Relaxed structures: amorphous As39Ge24Te19Se18

A learned potential made each cell by melting and quenching, and DFT then relaxed it at 0 K.

A cell of the glass, with its volume free (As38Ge24Se18Te19), relaxed in r2SCAN+rVV10:
99
Lattice="14.1324 0 0 0 14.1324 0 0 0 14.1324" pbc="T T T"
Ge 3.921 9.659 0.18
Te 1.284 9.936 0.262
Se 8.221 9.891 0.387
Te 3.694 13.146 0.62
Te 13.803 4.263 0.657
As 11.542 5.465 0.707
Ge 7.775 12.385 0.734
As 5.664 0.751 0.874
Se 8.698 2.65 1.053
As 11.179 0.555 1.154
As 6.836 4.316 1.22
Te 11.941 10.75 1.455
Se 0.752 0.577 2.321
Te 3.264 6.023 2.527
Ge 7.422 9.265 2.524
Ge 1.714 2.87 2.633
Te 4.857 9.91 2.655
As 11.461 12.947 2.822
As 8.984 12.569 2.938
Te 4.546 2.021 2.956
As 10.695 5.057 3.078
Se 7.792 6.933 3.08
As 0.954 6.958 3.23
As 8.017 0.614 3.424
Te 0.889 11.174 3.72
Se 12.463 3.677 3.858
As 11.448 7.308 3.877
As 4.614 13.735 4.054
Ge 1.009 13.698 4.419
As 9.913 1.761 4.522
Te 8.745 10.252 4.638
Ge 14.083 5.224 4.671
Ge 9.197 7.666 4.874
As 8.276 3.525 5.02
As 12.902 10.319 4.979
As 1.906 8.326 5.093
Te 1.483 3.259 5.39
As 6.701 14.014 5.366
Se 5.422 7.362 5.512
As 2.966 0.061 5.837
Se 13.374 0.229 5.878
As 12.579 6.671 6.004
As 6.515 2.219 6.209
As 14.048 8.643 6.504
Ge 12.672 12.229 6.596
Ge 3.394 7.129 6.736
Se 10.259 12.543 6.675
As 9.919 0.767 6.774
Te 3.038 11.732 6.754
Ge 9.305 4.477 7.085
As 9.076 6.932 7.22
Se 11.697 4.082 7.425
Se 3.661 4.777 7.401
Ge 6.644 7.096 7.529
As 7.786 1.133 8.002
As 6.469 11.432 8.12
As 5.834 4.871 8.418
As 11.064 2.116 8.612
Te 4.596 0.966 8.686
Se 3.442 8.592 8.685
Ge 5.807 9.085 8.786
Te 13.695 11.531 8.89
Ge 4.373 12.472 8.951
As 8.806 3.092 9.1
Te 12.582 7.771 9.39
Te 14.028 1.647 9.506
As 10.335 13.655 9.953
Ge 2.475 1.55 10.061
Se 9.944 11.287 10.228
Te 1.077 5.537 10.279
Ge 7.568 11.432 10.324
Ge 12.848 13.531 10.353
Ge 3.057 3.917 10.823
As 5.255 5.144 10.826
Se 9.399 6.415 10.797
As 11.781 5.976 11.16
As 3.096 11.988 11.151
Te 6.639 9.176 11.278
As 6.653 3.2 11.44
As 13.139 9.43 11.374
Te 6.938 13.652 11.503
Se 2.716 0.113 11.94
As 9.34 0.627 11.946
As 1.48 9.117 11.871
Ge 8.498 4.736 12.242
Se 11.685 2.361 12.32
Ge 0.71 6.89 12.571
Se 13.392 12.888 12.587
As 12.477 7.587 12.978
Ge 11.416 11.3 13.043
As 4.896 11.567 12.995
Se 4.36 7.579 13.159
Te 2.98 3.602 13.474
Ge 5.601 2.944 13.683
Ge 10.244 3.729 13.655
As 9.941 13.225 13.768
Ge 13.269 1.181 13.93
Se 7.578 6.088 13.953
Ge 2.606 6.223 14.122

A cell of the glass, with its volume free (As40Ge24Se18Te19), relaxed in r2SCAN+rVV10:
101
Lattice="14.1889 0 0 0 14.1889 0 0 0 14.1889" pbc="T T T"
As 1.297 8.279 0.109
Te 12.212 10.729 0.306
Te 4.783 11.133 0.297
Ge 4.772 6.902 0.419
Se 5.338 4.543 0.702
Se 7.037 7.658 0.685
As 8.932 14.023 0.72
Ge 7.046 10.045 0.841
As 1.892 2.688 0.964
As 14.03 5.477 1.035
Se 10.424 6.062 1.001
As 13.594 3.027 1.165
Ge 1.202 13.791 1.184
Se 12.97 14.148 1.347
Te 5.511 1.121 1.411
Te 9.636 2.234 1.435
Ge 14.04 9.509 1.713
As 2.966 7.707 1.934
As 10.623 8.281 1.903
Ge 3.712 10.013 2.354
As 7.096 13.492 2.383
Ge 4.844 4.098 2.99
As 7.931 10.536 3.126
Te 1.424 11.204 3.075
Se 2.509 3.386 3.199
Te 12.709 8.151 3.5
Se 11.301 11.686 3.507
As 8.688 8.16 3.57
Ge 12.248 13.915 3.652
Se 4.998 6.276 4.015
Ge 7.772 0.632 4.347
Ge 6.728 2.97 4.299
Te 8.647 4.882 4.338
Te 5.586 10.213 4.291
Se 3.997 0.153 4.44
Ge 10.24 1.029 4.442
As 12.935 4.014 4.614
As 10.604 3.389 5.229
As 0.04 14.089 5.205
As 1.399 6.414 5.627
Te 9.98 8.56 5.787
As 10.482 11.216 5.808
As 2.727 9.822 6.027
Ge 4.991 12.692 6.017
Ge 13.845 2.227 6.072
Ge 4.878 5.722 6.332
As 13.252 5.816 6.294
Se 7.297 13.51 6.269
Ge 2.488 0.48 6.355
Se 1.907 2.831 6.485
As 12.842 10.933 6.53
Te 5.508 3.193 6.584
Te 10.636 14.157 6.967
As 1.063 8.376 7.109
As 13.152 13.265 7.246
As 6.429 7.421 7.267
As 2.719 5.567 7.555
As 4.508 8.971 7.608
As 10.349 3.011 7.678
Te 2.147 11.522 7.893
As 12.673 2.409 8.286
Se 4.036 0.09 8.41
Te 9.909 5.424 8.643
Ge 5.458 11.16 8.601
As 7.557 2.093 8.703
Te 13.753 4.723 8.686
As 2.798 7.688 8.848
Te 8.06 10.056 8.869
Ge 12.606 10.344 8.892
As 11.862 8.04 9.113
Se 5.93 6.251 9.296
Ge 5.386 1.61 9.698
As 1.011 0.909 9.906
Se 4.138 3.572 10.145
Ge 8.271 4.011 10.079
As 0.558 10.231 10.119
As 14.062 7.718 10.26
Te 9.321 1.673 10.764
Te 11.047 11.362 10.802
Se 4.85 10.651 10.96
As 2.263 13.277 11.123
Ge 7.011 9.764 11.181
Ge 2.452 2.393 11.274
As 10.741 8.74 11.269
Ge 6.449 7.297 11.441
As 13.242 0.762 11.515
Se 5.722 0.461 11.769
As 1.052 4.283 11.895
Se 11.494 4.12 12.32
Te 7.881 5.275 12.311
Se 4.189 7.146 12.333
Ge 13.837 11.064 12.419
As 12.904 8.162 12.457
As 3.515 0.581 12.668
Ge 13.466 2.867 12.837
As 0.473 13.396 12.828
Te 8.464 10.967 13.058
Se 1.91 10.302 13.204
Ge 12.252 6.001 13.594
As 7.584 1.709 13.976
As 1.953 4.96 14.048

A cell of the glass, with its volume free (As38Ge24Se18Te19), relaxed in r2SCAN+rVV10:
99
Lattice="14.171 0 0 0 14.171 0 0 0 14.171" pbc="T T T"
As 3.354 1.821 0.748
As 10.899 1.062 0.852
Te 9.329 7.167 0.97
Se 9.928 11.546 1.185
As 8.941 13.714 1.223
Ge 1.271 2.794 1.514
Te 9.557 3.117 1.632
As 5.827 7.316 1.57
Se 3.368 10.35 1.693
As 13.43 10.237 1.797
As 2.302 12.538 1.951
As 7.586 5.634 2.235
Se 0.32 0.828 2.531
Te 7.067 9.407 2.744
Se 1.287 4.579 2.996
Te 11.874 5.701 3.036
Ge 1.348 10.519 3.208
Te 11.777 8.938 3.416
As 7.699 13.935 3.369
Ge 10.634 11.405 3.509
Ge 7.994 2.299 3.682
Se 12.441 12.999 3.692
Ge 13.331 3.665 4.053
Se 3.762 1.061 4.155
Se 3.453 7.844 4.33
Ge 1.47 0.785 4.604
As 7.909 6.366 4.561
Ge 5.215 9.461 4.56
Ge 10.124 5.257 4.925
Se 4.395 11.709 4.976
As 9.334 12.986 4.968
Te 10.034 2.665 5.447
As 4.539 4.49 5.54
As 7.001 4.319 5.659
Se 1.377 12.821 5.698
Ge 13.199 12.846 5.954
As 8.057 11.191 6.123
Ge 4.289 2.108 6.231
Te 0.177 4.681 6.468
Ge 6.021 12.432 6.536
Ge 0.706 2.105 6.559
Te 6.566 0.84 6.724
Ge 3.716 7.711 6.715
As 11.167 6.461 6.841
Se 5.907 8.686 6.756
Se 12.551 10.726 6.833
Te 12.66 0.903 7.291
As 3.649 5.423 7.636
Ge 7.574 5.452 7.794
Se 2.392 9.404 7.793
Se 2.649 1.711 7.933
As 9.13 7.397 7.872
Te 11.877 4.393 8.26
As 9.149 11.404 8.424
As 0.515 8.273 8.717
As 6.089 11.922 9.019
Te 9.098 3.672 9.112
Ge 13.512 10.515 9.07
As 5.53 5.702 9.209
As 7.385 9.892 9.481
As 8.113 13.433 9.54
Te 5.805 3.146 9.677
Te 0.606 12.729 9.739
Se 9.743 7.373 10.206
Se 4.061 11.622 10.164
Te 11.205 0.782 10.532
As 11.511 10.745 10.565
Te 0.816 4.271 10.776
As 1.208 7.84 11.089
Se 4.681 8.248 11.079
As 3.711 2.773 11.21
Ge 9.007 5.275 11.203
As 3.226 6.329 11.203
Ge 12.657 12.837 11.289
As 3.936 0.328 11.555
As 13.466 6.295 11.666
As 8.828 12.505 11.734
As 7.553 10.426 11.897
Ge 14.135 1.98 11.972
As 7.744 1.926 12.237
As 6.761 5.514 12.335
Ge 1.627 10.051 12.303
Ge 5.186 11.222 12.295
Te 11.013 4.414 12.631
Te 11.715 9.155 12.571
Ge 10.176 1.895 12.749
As 2.078 0.773 13.102
As 3.918 9.304 13.216
Ge 7.476 13.916 13.272
Ge 4.395 3.509 13.439
As 5.097 13.361 13.546
As 7.184 7.609 13.652
Te 3.296 5.85 13.837
As 1.574 12.577 13.767
As 6.866 3.57 13.915
Ge 14.058 9.021 13.922
Te 13.128 12.802 13.867
Se 13.847 6.596 14.049
Se 13.586 2.99 14.149

A cell of the glass, with its volume free (As40Ge24Se18Te19), relaxed in r2SCAN+rVV10:
101
Lattice="14.2473 0 0 0 14.2473 0 0 0 14.2473" pbc="T T T"
Ge 10.932 6.952 0.021
As 10.076 3.466 0.074
As 4.288 2.486 0.229
Se 13.69 4.9 0.275
Ge 4.494 10.852 0.266
Te 8.425 7.193 0.599
As 8.38 11.358 0.659
Se 12.372 8.564 0.973
Ge 0.044 7.079 1.053
Ge 2.714 9.383 1.305
As 11.5 4.999 1.35
Se 3.002 13.438 1.623
Te 11.356 12.529 1.699
Ge 6.308 11.535 1.917
As 13.552 13.885 1.906
Ge 12.451 1.789 2.12
Ge 8.851 13.993 2.155
Se 0.83 10.397 2.414
Se 6.135 3.586 2.766
Se 6.186 13.606 2.93
As 0.076 3.13 3.175
Te 3.61 7.839 3.226
Te 10.089 1.885 3.306
Te 6.593 9.326 3.399
Ge 1.843 12.289 3.39
As 3.825 3.898 3.471
Te 0.945 6.912 3.532
As 6.586 5.75 3.779
As 14.084 13.357 4.241
Te 3.45 1.475 4.572
As 9.991 9.055 4.698
Ge 0.765 1.347 4.802
Te 12.753 4.431 4.799
Te 8.919 5.097 4.887
Se 3.618 12 4.96
As 9.037 12.977 4.962
As 4.659 5.296 5.418
As 7.539 0.71 5.647
Te 12.332 9.513 5.786
As 6.389 10.068 5.918
As 11.237 13.191 6.022
Ge 0.426 5.755 6.1
Ge 8.743 10.769 6.052
As 11.283 1.388 6.237
Ge 9.211 7.302 6.272
Te 6.053 3.636 6.81
As 6.818 7.779 6.753
Se 3.042 8.611 6.906
Ge 2.637 10.986 6.914
Se 5.912 13.999 7.083
Ge 4.323 1.647 7.242
As 12.812 7.357 7.241
Se 0.334 11.578 7.194
Ge 0.58 1.644 7.3
Ge 9.081 1.49 7.432
As 11.006 4.462 7.747
Te 1.42 4.001 7.862
As 10.611 6.846 8.338
As 9.722 10.423 8.297
As 12.618 1.374 8.402
Ge 10.644 12.725 8.367
Te 2.195 0.273 8.824
As 8.884 3.602 8.754
As 0.146 8.597 8.753
Se 3.9 11.48 8.867
Ge 6.613 8.651 9.04
Ge 4.166 9.075 8.988
Se 8.879 14.097 9.173
Ge 0.382 12.662 9.397
As 12.313 3.509 9.723
As 7.74 10.799 9.749
As 12.408 13.648 9.893
As 4.286 4.27 10.041
Te 1.204 6.64 10.199
Te 12.747 9.7 10.447
Se 7.072 6.891 10.561
As 10.17 2.649 10.691
Te 5.306 0.665 10.992
As 6.252 3.077 10.986
As 3.181 8.164 11.053
As 0.783 10.838 11.104
Ge 4.845 6.296 11.277
As 2.412 3.763 11.512
Te 9.349 9.7 11.489
Te 11.378 6.379 11.762
As 9.519 4.563 12.13
Ge 3.346 1.684 12.382
Se 3.579 11.994 12.604
Se 1.198 0.72 12.733
Se 5.542 9.204 13.064
Se 7.487 12.862 13.24
Te 13.901 11.581 13.335
As 6.299 3.553 13.453
Ge 7.847 9.385 13.575
As 10.815 14.081 13.552
As 5.097 5.727 13.667
Ge 1.789 12.976 13.831
As 11.999 1.986 13.892
As 2.948 4.551 13.889
Se 1.707 8.005 13.851
As 8.589 0.655 13.972

A cell of the glass, with its volume free (As38Ge24Se18Te19), relaxed in r2SCAN+rVV10:
99
Lattice="14.1511 0 0 0 14.1511 0 0 0 14.1511" pbc="T T T"
Ge 11.968 7.055 0.11
As 8.762 1.301 0.188
Se 2.573 0.718 0.283
As 6.347 6.566 0.523
Ge 12.063 3.181 0.601
Te 1.892 7.058 0.609
Ge 13.861 5.065 0.808
Te 12.987 9.377 1.086
As 8.589 9.81 1.1
As 6.705 2.208 1.209
Ge 3.846 13.115 1.2
Se 9.86 6.643 1.28
As 2.249 11.296 1.438
As 5.139 4.845 1.803
Se 1.065 3.123 1.991
As 7.411 11.826 2.009
Te 10.156 2.195 2.238
Ge 10.811 10.126 2.218
Te 0.446 12.569 2.821
As 3.578 9.823 2.897
Te 3.166 6.357 2.967
Te 11.108 12.536 3.167
Te 4.913 0.164 3.309
Ge 10.706 5.934 3.434
Ge 5.814 10.728 3.537
Te 6.681 8.237 3.764
Ge 1.617 4.363 3.862
As 8.638 12.912 3.856
Te 10.969 8.612 4.435
Te 8.163 5.108 4.63
Se 13.928 5.738 4.604
Ge 2.825 10.435 5.127
Ge 1.672 12.699 5.088
Ge 3.047 0.618 5.169
Ge 8.551 9.183 5.31
As 9.572 3.003 5.519
As 5.907 11.85 5.75
As 2.412 2.997 5.821
Te 7.615 1.332 5.901
As 4.769 3.842 5.907
Se 1.053 9.052 5.945
As 8.36 11.542 5.942
Se 12.998 2.284 6.09
Ge 13.357 4.592 6.611
As 4.482 6.142 6.803
Ge 7.033 6.272 6.791
As 4.628 9.961 6.778
Se 0.02 12.677 6.786
Se 11.261 5.534 7.258
Se 8.268 8.187 7.454
Se 10.815 13.998 7.469
Te 3.824 0.267 7.666
Ge 0.926 10.651 7.735
As 10.009 3.59 7.89
Te 11.304 10.435 7.938
Ge 5.082 2.481 7.981
As 11.86 1.886 8.22
As 3.238 11.449 8.204
Te 1.119 4.556 8.44
As 7.415 1.797 8.483
As 13.299 7.715 8.669
Se 7.371 5.064 8.84
Se 7.139 13.604 9
Ge 5.045 5.563 9.199
As 13.436 10.016 9.473
Ge 9.507 13.43 9.454
As 1.294 6.938 9.623
As 9.578 10.935 9.824
Se 4.061 3.524 9.883
Se 6.065 10.038 10.057
Ge 3.927 11.013 10.528
As 12.107 6.669 10.59
Te 13.104 13.128 10.684
Se 9.999 1.012 11.009
Se 1.755 1.457 10.97
Se 4.632 6.916 11.137
As 12.795 3.681 11.18
As 4.541 13.168 11.514
Ge 13.633 1.407 11.649
Te 8.316 7.346 11.624
As 0.097 6.824 11.845
Te 1.804 9.947 11.766
As 10.902 10.528 11.909
As 6.923 3.516 11.972
Ge 10.783 8.053 12.204
Ge 7.193 9.634 12.156
Ge 2.359 13.78 12.329
As 0.535 4.517 12.58
As 0.519 12.092 12.626
Ge 11.049 13.487 12.574
Se 10.919 3.791 12.666
As 5.459 5.365 12.812
As 8.866 11.218 13.133
As 5.292 2.086 13.277
As 5.603 12.448 13.673
Te 5.269 9.744 13.944
As 3.788 4.035 13.999
Te 13.025 0.707 14.099
As 8.251 3.706 14.069

A cell of the glass, with its volume free (As40Ge24Se18Te19), relaxed in r2SCAN+rVV10:
101
Lattice="14.3519 0 0 0 14.3519 0 0 0 14.3519" pbc="T T T"
Ge 0.515 10.276 0.019
As 10.863 9.033 0.626
As 5.079 13.8 0.586
As 7.119 10.466 0.757
As 5.982 4.42 1.06
As 13.298 8.734 1.209
Se 1.716 11.946 1.247
As 0.112 5.505 1.434
As 10.063 6.818 1.427
Te 13.472 14.002 1.39
As 11.102 0.844 1.456
Ge 11.966 3.233 1.456
As 2.502 4.772 1.608
Se 10.267 10.741 2.195
As 6.093 12.203 2.178
Te 8.3 13.612 2.406
Te 9.508 3.935 2.516
Se 2.43 8.323 2.457
As 5.559 2.57 2.582
Se 1.911 2.673 2.688
Te 6.009 7.717 2.771
As 0.285 7.384 3.06
Ge 8.58 7.662 3.233
Ge 7.884 1.774 3.433
As 10.837 0.896 3.906
As 14.118 14.214 3.945
As 13.011 2.098 4.061
As 11.891 13.026 4.106
As 12.042 6.322 4.211
As 9.428 9.75 4.186
Te 5.127 4.27 4.55
As 2.682 9.061 4.723
As 3.335 11.471 4.747
Ge 2.524 3.521 4.809
As 10.255 4.763 4.981
Se 13.334 9.938 5.028
Ge 5.077 8.587 5.062
Se 1.474 5.674 5.158
Se 8.458 6.311 5.244
Ge 11.379 8.553 5.265
Te 4.378 0.402 5.734
As 5.644 10.956 5.666
Se 8.129 1.881 5.926
Ge 13.546 5.267 5.968
Ge 5.908 2.395 6.337
Se 11.058 12.844 6.403
As 2.258 1.741 6.487
Te 13.14 2.744 6.585
Ge 12.841 11.365 6.913
Te 5.082 6.911 7.062
As 2.649 11.921 7.155
Te 0.319 13.16 7.172
Ge 10.591 8.681 7.649
Se 8.514 9.753 7.773
Te 1.648 9.63 7.866
As 10.802 6.261 7.993
Se 5.381 10.809 8.048
Te 13.372 6.631 8.185
Ge 3.133 2.994 8.448
Se 5.537 3.386 8.432
Ge 4.056 8.832 8.491
As 1.731 4.929 8.613
Te 12.327 10.044 9.088
Te 7.542 13.505 9.238
Ge 9.183 11.323 9.639
As 9.52 0.767 9.821
Se 7.62 6.924 9.819
Se 3.03 1.294 10.116
Ge 9.857 5.956 10.288
Te 13.277 0.659 10.426
As 0.505 4.412 10.62
As 3.985 5.855 10.601
As 4.037 8.332 10.911
As 0.977 11.013 10.87
Ge 1.022 2.076 11.139
As 7.94 2.296 11.089
As 1.548 8.587 11.166
Se 7.24 10.419 11.199
Te 2.98 12.564 11.592
Ge 6.27 5.33 11.721
Te 10.705 7.966 11.793
Ge 8.085 8.204 11.823
Ge 9.166 4.238 12.043
Ge 9.951 0.111 12.157
As 2.116 5.525 12.18
Se 13.622 11.205 12.598
As 12.19 1.02 12.757
As 6.361 13.835 12.787
Se 10.121 12.196 12.905
Te 11.648 3.622 12.983
Ge 7.761 11.838 13.153
Te 5.163 3.045 13.343
As 8.089 1.182 13.362
Se 1.159 1.881 13.53
As 6.723 7.099 13.506
As 1.831 8.328 13.588
Ge 2.667 3.723 13.73
As 14.065 7.06 13.844
Ge 3.579 12.054 14.077
Te 4.801 9.759 14.154
Ge 8.328 5.381 14.305
